Relaxed structures from a DFT study of an N dangling bond (backed by two Ga and one Al) near the interface of Al2O3 on Al0.25Ga0.75N(0001)

They can include metastable forms and reference structures, such as a clean host or a free molecule. Learned potentials proposed many of the starting structures, and made any amorphous part.

A periodic cell (Al142Ga112H7N150O158, net moment 1 μB), relaxed in HSE06:
569
Lattice="11.037 11.47 0 -11.92 11.47 0 -0.3357 -0.4538 23.5157" pbc="T T T"
N -8.433 12.355 0.017
N 3.045 12.356 0.019
N -6.349 14.652 0.048
N 5.129 14.65 0.047
N 2.526 3.997 0.119
N -0.538 4.79 0.118
N -3.642 5.496 0.075
N 0.796 10.096 0.067
N 2.084 15.47 0.121
N -0.973 16.266 0.118
N -4.079 16.965 0.072
N 0.356 21.562 0.066
N 0.352 1.682 0.208
N 4.71 6.291 0.205
N -4.568 8.596 0.191
N 6.919 8.595 0.19
N -0.09 13.157 0.206
N -3.201 13.87 0.158
N 8.276 13.868 0.157
N 4.264 17.761 0.209
N -1.453 7.847 0.331
N -7.538 9.33 0.256
N 3.948 9.335 0.255
N -2.37 10.925 0.332
N 9.111 10.923 0.33
N -5.391 11.636 0.324
N 6.09 11.637 0.322
N 1.289 18.552 0.285
N -1.883 19.315 0.329
N 1.725 7.08 0.48
Al -6.753 12.931 0.73
Al 4.727 12.93 0.73
Ga -9.74 13.647 0.725
Ga 1.737 13.65 0.726
Ga -4.577 15.19 0.69
Ga 6.9 15.19 0.69
Ga -1.011 3.002 0.755
Ga 1.208 5.231 0.805
Ga -1.914 6.001 0.811
Ga -4.946 6.766 0.783
Ga -8.918 10.625 0.761
Ga 2.562 10.625 0.761
Ga -0.529 11.346 0.81
Ga -1.45 14.479 0.755
Ga -7.606 15.937 0.769
Ga 3.873 15.935 0.77
Ga 0.776 16.725 0.807
Ga -2.351 17.471 0.81
Ga -5.381 18.234 0.781
Ga -0.968 22.809 0.811
Al 3.511 7.585 0.852
Ga 0.329 8.371 0.854
Ga -2.825 9.097 0.902
Ga 8.664 9.095 0.901
Al -5.823 9.839 0.865
Al 5.665 9.841 0.863
Al -3.643 12.191 0.885
Al 7.837 12.189 0.885
Al 3.04 19.045 0.85
Ga -0.09 19.824 0.855
N -0.971 2.969 2.71
N 4.309 4.492 2.729
N -4.964 6.801 2.74
N 6.518 6.799 2.738
N 3.402 7.565 2.744
N -8.935 10.669 2.723
N 2.545 10.671 2.724
N -6.757 12.865 2.676
N 4.723 12.865 2.676
N -9.772 13.639 2.703
N 1.705 13.641 2.703
N -1.412 14.443 2.709
N -4.529 15.198 2.691
N 6.949 15.197 2.691
N 3.867 15.962 2.73
N 2.95 19.032 2.738
N 1.23 5.294 2.768
N -1.875 6.014 2.767
N 0.378 8.315 2.805
N -2.764 9.093 2.819
N 8.719 9.091 2.818
N -5.828 9.893 2.751
N 5.655 9.893 2.75
N -0.538 11.375 2.754
N 10.942 11.371 2.754
N -3.686 12.155 2.764
N 7.794 12.153 2.763
N 0.792 16.774 2.761
N -2.313 17.485 2.766
N -0.055 19.779 2.797
Ga 2.546 3.973 3.348
Ga -7.619 9.367 3.35
Al -5.425 11.655 3.34
Al 6.055 11.655 3.34
Al -8.484 12.4 3.338
Al 2.995 12.404 3.338
Ga -6.287 14.664 3.32
Ga 5.189 14.665 3.321
Ga 2.101 15.447 3.346
Ga 0.359 1.698 3.356
Ga -0.541 4.745 3.385
Ga -3.656 5.503 3.359
Ga 4.751 6.281 3.356
Al 1.675 7.046 3.363
Ga -1.423 7.807 3.387
Ga -4.535 8.581 3.408
Ga 6.947 8.579 3.406
Ga 3.864 9.374 3.352
Ga 0.803 10.122 3.402
Ga -2.323 10.892 3.395
Ga 9.157 10.89 3.394
Ga -0.084 13.171 3.356
Ga -3.192 13.948 3.355
Ga 8.285 13.946 3.356
Ga -0.976 16.219 3.382
Ga -4.093 16.973 3.359
Ga 4.304 17.755 3.354
Al 1.234 18.515 3.377
Ga -1.857 19.277 3.384
Ga 0.361 21.587 3.4
N -5.403 11.65 5.242
N 6.076 11.65 5.242
N 0.309 1.722 5.314
N -2.7 2.477 5.316
N 2.541 3.976 5.301
N -0.557 4.707 5.344
N -3.672 5.544 5.314
N -6.688 6.315 5.312
N 4.792 6.314 5.313
N 1.661 7.036 5.269
N -1.449 7.838 5.338
N -7.643 9.388 5.301
N 3.836 9.389 5.302
N -10.657 10.128 5.345
N 0.822 10.13 5.347
N -2.31 10.84 5.348
N 9.169 10.84 5.348
N -8.52 12.368 5.256
N 2.959 12.368 5.256
N -0.133 13.193 5.315
N -3.141 13.947 5.315
N -6.279 14.685 5.28
N 5.199 14.685 5.281
N 2.098 15.447 5.3
N -0.996 16.178 5.343
N -4.112 17.015 5.313
N 1.219 18.506 5.276
N -1.889 19.309 5.335
N -4.495 8.563 5.359
N 6.985 8.563 5.357
Ga 2.093 2.192 5.946
Al -0.978 2.958 5.948
Ga -4.068 3.734 5.918
Ga 4.317 4.506 5.892
Ga 1.219 5.255 5.947
Ga -1.879 6.026 5.923
Al -4.952 6.806 5.911
Al 6.528 6.807 5.911
Ga -8.053 7.582 5.916
Ga 3.424 7.582 5.912
Ga 0.345 8.327 5.933
Al -2.748 9.087 5.933
Al 8.731 9.086 5.931
Ga -5.851 9.87 5.914
Ga 5.63 9.87 5.915
Al -8.931 10.632 5.925
Al 2.548 10.634 5.926
Ga -3.638 12.151 5.925
Ga 7.841 12.151 5.925
Ga -6.748 12.9 5.9
Ga 4.73 12.9 5.9
Ga 1.651 13.663 5.945
Al -1.42 14.429 5.947
Ga -4.509 15.204 5.917
Ga 3.874 15.977 5.891
Ga -2.319 17.497 5.922
Ga -0.097 19.798 5.937
Ga -0.093 -0.08 5.962
Ga -0.535 11.391 5.964
Ga 0.778 16.724 5.95
N 4.269 4.497 7.833
N -4.947 6.808 7.799
N 6.532 6.808 7.799
N -2.727 9.101 7.829
N 8.752 9.1 7.828
N -8.913 10.609 7.826
N 2.566 10.609 7.826
N 3.827 15.967 7.832
N -0.058 -0.049 7.921
N 2.057 2.229 7.924
N -0.981 2.906 7.859
N -4.043 3.702 7.871
N 1.25 5.228 7.924
N -1.862 6.013 7.865
N -8.047 7.624 7.869
N 3.431 7.624 7.866
N 0.348 8.316 7.884
N -5.894 9.878 7.862
N 5.584 9.878 7.862
N -0.5 11.421 7.922
N -3.637 12.177 7.885
N 7.842 12.177 7.885
N -6.762 12.917 7.852
N 4.717 12.917 7.853
N 1.615 13.699 7.924
N -1.422 14.376 7.859
N -4.484 15.172 7.87
N 0.809 16.698 7.927
N -2.303 17.483 7.864
N -0.094 19.787 7.886
Ga -6.722 6.3 8.414
Ga 4.757 6.3 8.413
Ga -4.518 8.62 8.438
Ga 6.961 8.62 8.438
Ga -6.294 14.707 8.438
Ga 5.184 14.707 8.438
Al 0.329 1.691 8.543
Al -2.731 2.451 8.459
Al 2.571 3.972 8.478
Ga -0.572 4.72 8.503
Ga -3.639 5.524 8.467
Ga 1.679 7.055 8.505
Ga -1.421 7.795 8.504
Al -7.623 9.38 8.468
Al 3.856 9.379 8.467
Ga -10.67 10.096 8.535
Ga 0.808 10.095 8.535
Ga -2.285 10.888 8.501
Ga 9.194 10.888 8.499
Ga -5.42 11.664 8.501
Ga 6.058 11.664 8.501
Ga -8.525 12.393 8.509
Ga 2.953 12.393 8.509
Al -0.112 13.161 8.543
Al -3.172 13.921 8.459
Al 2.13 15.441 8.479
Ga -1.014 16.19 8.504
Ga -4.08 16.994 8.467
Ga 1.237 18.524 8.507
Ga -1.863 19.265 8.504
N -2.702 2.473 10.342
N -6.708 6.279 10.335
N 4.77 6.28 10.333
N -3.143 13.943 10.342
N 2.653 3.982 10.389
N -3.667 5.538 10.416
N -4.539 8.7 10.373
N 6.939 8.7 10.372
N -7.624 9.415 10.365
N 3.855 9.415 10.364
N -2.263 10.885 10.448
N 9.216 10.885 10.447
N -6.316 14.741 10.375
N 5.162 14.742 10.375
N 2.211 15.451 10.39
N -4.109 17.008 10.416
N 0.304 1.683 10.494
N -0.602 4.7 10.474
N 1.695 7.03 10.479
N -1.416 7.761 10.452
N -10.627 10.045 10.501
N 0.851 10.045 10.501
N -5.458 11.678 10.463
N 6.02 11.678 10.463
N -8.552 12.363 10.479
N 2.927 12.363 10.479
N -0.137 13.153 10.495
N -1.044 16.17 10.475
N 1.253 18.5 10.481
N -1.857 19.231 10.452
Ga -4.074 3.717 10.916
Ga 1.235 5.201 10.889
Ga -4.515 15.187 10.916
Ga 0.793 16.671 10.89
Al -1.02 2.934 11.041
Al 4.384 4.563 10.985
Ga -4.974 6.868 10.959
Ga 6.505 6.868 10.957
Ga -7.982 7.599 10.97
Ga 3.497 7.599 10.969
Ga -2.73 9.108 11
Ga 8.748 9.109 10.999
Al -5.884 9.909 10.986
Al 5.595 9.91 10.986
Ga -6.796 12.985 11.025
Ga 4.683 12.985 11.026
Al -1.462 14.404 11.041
Al 3.943 16.033 10.985
Ga 2.085 2.232 11.065
Ga 0.341 8.256 11.144
Al -8.924 10.602 11.109
Al 2.554 10.602 11.109
Ga -3.637 12.161 11.055
Ga 7.841 12.161 11.055
Ga 1.644 13.701 11.065
Ga -0.101 19.726 11.143
Ga -1.94 6.012 11.17
Ga -11.978 11.287 11.182
Ga -0.499 11.287 11.183
Ga -2.381 17.482 11.17
H -3.599 12.19 12.595
H 7.88 12.19 12.595
O 1.156 4.991 12.719
O -4.87 7.35 12.723
O 6.608 7.351 12.722
O -6.144 9.908 12.727
O 5.335 9.908 12.726
O -4.584 14.837 12.749
O 6.895 14.837 12.749
O 0.714 16.46 12.719
O -7.594 7.481 12.772
O 3.884 7.481 12.771
O -2.401 8.959 12.822
O -7.18 13.491 12.845
O 4.299 13.491 12.845
O -7.182 16.23 12.751
O 4.296 16.231 12.752
O -2.843 20.429 12.821
O -1.072 2.978 12.867
O -8.885 10.787 12.906
O 2.594 10.787 12.906
O -1.514 14.448 12.867
O 1.879 2.429 12.988
O -2.471 6.112 13.006
O 0.24 7.873 13.047
O -0.237 10.727 12.989
O 1.438 13.898 12.989
O -2.913 17.583 13.005
O -0.202 19.344 13.046
O -0.679 22.197 12.989
Al -3.312 7.647 13.557
Al -6.227 14.852 13.627
Al 5.252 14.852 13.627
Al -3.754 19.118 13.555
Al -2.721 2.849 13.748
Al 0.512 3.563 13.665
Al -6.148 8.294 13.692
Al 5.33 8.295 13.691
Al -3.162 14.319 13.748
Al 0.072 15.031 13.665
Al 3.999 6.041 13.794
Al 0.839 6.371 13.785
Al -7.311 10.735 13.833
Al 4.168 10.735 13.833
Al 3.558 17.511 13.796
Al 0.397 17.841 13.785
Al -0.896 9.193 13.945
Al -1.338 20.664 13.943
Al -8.592 13.629 13.982
Al 2.887 13.628 13.983
Al -10.335 11.151 14.189
Al 1.144 11.15 14.19
O -0.363 5.354 14.595
O 2.416 6.168 14.646
O -3.222 12.748 14.622
O 8.256 12.748 14.621
O -0.805 16.826 14.597
O 1.973 17.639 14.646
Al -2.143 5.705 14.794
O -4.503 8.561 14.753
O 6.975 8.561 14.751
O -6.368 11.868 14.815
O 5.111 11.869 14.815
O -7.763 14.993 14.846
O 3.715 14.993 14.847
Al -2.585 17.175 14.793
O -6.367 6.78 14.911
O 5.112 6.78 14.91
O -7.227 9.306 14.865
O 4.252 9.306 14.865
O -2.451 3.955 15.049
O -1.88 7.6 14.989
O -8.811 12.153 14.991
O 2.667 12.152 14.991
O -2.892 15.425 15.048
O -2.322 19.07 14.987
O 0.448 0.797 15.067
O 0.751 9.645 15.125
O -1.992 10.194 15.114
O 9.486 10.194 15.113
O 0.007 12.267 15.067
O -5.22 14.379 15.082
O 6.258 14.379 15.082
O 0.31 21.116 15.122
Al -1.745 11.915 15.26
Al 9.733 11.916 15.259
O 0.844 3.35 15.399
Al -4.867 12.552 15.433
Al 6.612 12.552 15.433
O 0.402 14.82 15.399
O -3.952 5.85 15.533
O -4.393 17.32 15.533
Al -3.46 9.539 15.838
Al 8.018 9.54 15.836
Al -4.961 7.239 16.006
Al 6.517 7.239 16.004
Al -3.972 4.137 16.182
Al -4.414 15.607 16.181
Al -0.115 4.74 16.327
Al -0.557 16.21 16.328
Al 2.363 6.345 16.417
O -4.197 11.007 16.404
O 7.281 11.008 16.403
Al -7.397 12.22 16.353
Al 4.081 12.22 16.353
Al 1.92 17.815 16.418
Al 0.554 1.93 16.557
Al -7.445 9.026 16.554
Al 4.034 9.027 16.554
Al 0.113 13.399 16.558
Al -7.563 15.324 16.589
Al 3.916 15.324 16.589
O -8.96 8.097 16.727
O 2.52 8.098 16.726
O -1.163 1.286 16.778
O -1.727 5.689 16.819
Al 0.992 9.103 16.773
O -1.604 12.755 16.779
O -2.169 17.159 16.817
Al 0.55 20.574 16.771
O 0.746 6.141 16.86
Al -1.829 7.468 16.91
O 0.305 17.608 16.867
Al -2.272 18.939 16.908
O -3.486 8.172 16.979
O -5.76 12.799 17.032
O 5.719 12.8 17.032
O -3.929 19.642 16.977
O -8.097 13.729 17.136
O 3.382 13.729 17.137
O -6.165 7.944 17.221
O 5.314 7.944 17.22
O -5.985 15.881 17.231
O 5.493 15.881 17.232
O 3.273 5.109 17.288
O -0.67 8.773 17.303
O -7.523 10.657 17.297
O 3.957 10.657 17.297
O 2.832 16.579 17.288
O -1.111 20.243 17.301
O -0.201 3.412 17.554
O -0.643 14.881 17.554
O -2.982 3.703 17.667
O -3.424 15.172 17.666
Al -4.75 11.75 17.927
Al 6.729 11.75 17.926
Al -1.864 2.384 17.952
O -10.408 12.796 17.999
O 1.07 12.796 18.001
Al -2.305 13.853 17.952
O -9.915 9.801 18.361
O 1.564 9.8 18.363
Al -2.395 5.244 18.561
O -3.429 12.571 18.647
O 8.05 12.571 18.646
Al -2.838 16.713 18.558
Al -8.656 13.702 18.813
Al 2.822 13.702 18.814
O -1.751 7.11 18.864
Al -6.415 7.583 18.944
Al 5.065 7.584 18.943
O -2.195 18.58 18.86
Al -1.198 9.208 18.977
Al -1.64 20.68 18.974
O -5.576 10.704 19.086
O 5.903 10.704 19.086
Al -10.399 11.383 19.1
Al 1.079 11.382 19.103
Al -6.032 16.015 19.052
Al 5.446 16.015 19.052
O 2.104 3.59 19.216
Al 2.925 5.22 19.245
O -2.796 10.015 19.222
O 8.684 10.016 19.22
Al -7.396 10.567 19.212
Al 4.083 10.568 19.214
O -0.635 10.923 19.183
O 1.663 15.061 19.217
Al 2.483 16.689 19.244
O -1.076 22.394 19.183
Al 0.276 3.363 19.338
O 4.648 5.92 19.301
O -7.741 8.73 19.263
O 3.74 8.731 19.263
Al -0.166 14.833 19.337
O 4.205 17.389 19.301
O 1.682 6.563 19.358
O 1.24 18.032 19.358
O -0.924 2.062 19.481
O -0.836 4.841 19.503
Al 1.941 8.365 19.532
O -8.524 11.992 19.469
O 2.954 11.993 19.471
O -1.366 13.532 19.482
O -7.135 14.663 19.531
O 4.342 14.664 19.532
O -1.278 16.311 19.499
Al 1.498 19.835 19.527
O -3.952 5.116 19.577
Al -2.076 11.861 19.568
Al 9.403 11.862 19.567
O -4.393 16.586 19.575
Al -0.185 6.572 19.707
Al -4.373 9.603 19.73
Al 7.107 9.604 19.728
Al -0.629 18.042 19.694
O -4.995 8.016 19.813
O 6.486 8.016 19.812
O 0.114 8.427 19.962
O -0.328 19.897 19.956
O -10.34 11.121 21.019
O 1.137 11.122 21.021
O 0.54 3.525 21.221
O 3.047 5.03 21.17
O -7.502 10.527 21.191
O 3.982 10.53 21.192
O -5.215 13.473 21.23
O 6.264 13.472 21.228
O 0.099 14.997 21.22
O 2.598 16.507 21.176
O -9.438 8.586 21.346
O 2.046 8.595 21.346
O -2.639 11.996 21.293
O 8.841 11.997 21.292
O -8.521 13.67 21.43
O 2.957 13.669 21.43
Al -6.704 14.328 21.418
Al 4.775 14.325 21.419
O 5.343 16.149 21.427
O -6.134 16.15 21.426
O -2.553 3.765 21.481
Al -3.897 5.043 21.516
O -0.684 6.283 21.463
O -4.252 9.673 21.501
O 7.229 9.673 21.499
Al -8.742 11.843 21.548
Al 2.736 11.842 21.549
O -2.994 15.235 21.481
Al -4.338 16.513 21.515
O -1.115 17.755 21.458
O -3.476 6.841 21.611
O -6.667 7.556 21.603
O 4.816 7.557 21.604
O -1.464 9.193 21.631
Al 0.471 9.511 21.63
O -3.911 18.311 21.61
O -1.903 20.665 21.628
Al 0.027 20.987 21.63
Al 2.233 3.556 21.748
Al -0.894 4.465 21.713
Al -1.336 15.933 21.714
Al -4.866 7.991 21.76
Al 6.616 7.991 21.758
Al -3.599 13.507 21.777
Al 7.88 13.508 21.776
Al 1.792 15.023 21.751
Al 4.459 5.812 21.852
Al -7.817 8.921 21.904
Al 3.664 8.922 21.902
Al 4.019 17.28 21.857
Al -1.864 7.457 22.018
Al -2.74 10.392 22.027
Al 8.741 10.393 22.026
Al -2.3 18.927 22.018
H 0.009 1.207 22.704
H -0.431 12.681 22.702
H -5.698 11.162 22.816
H 5.783 11.164 22.814
H 0.923 18.123 22.782
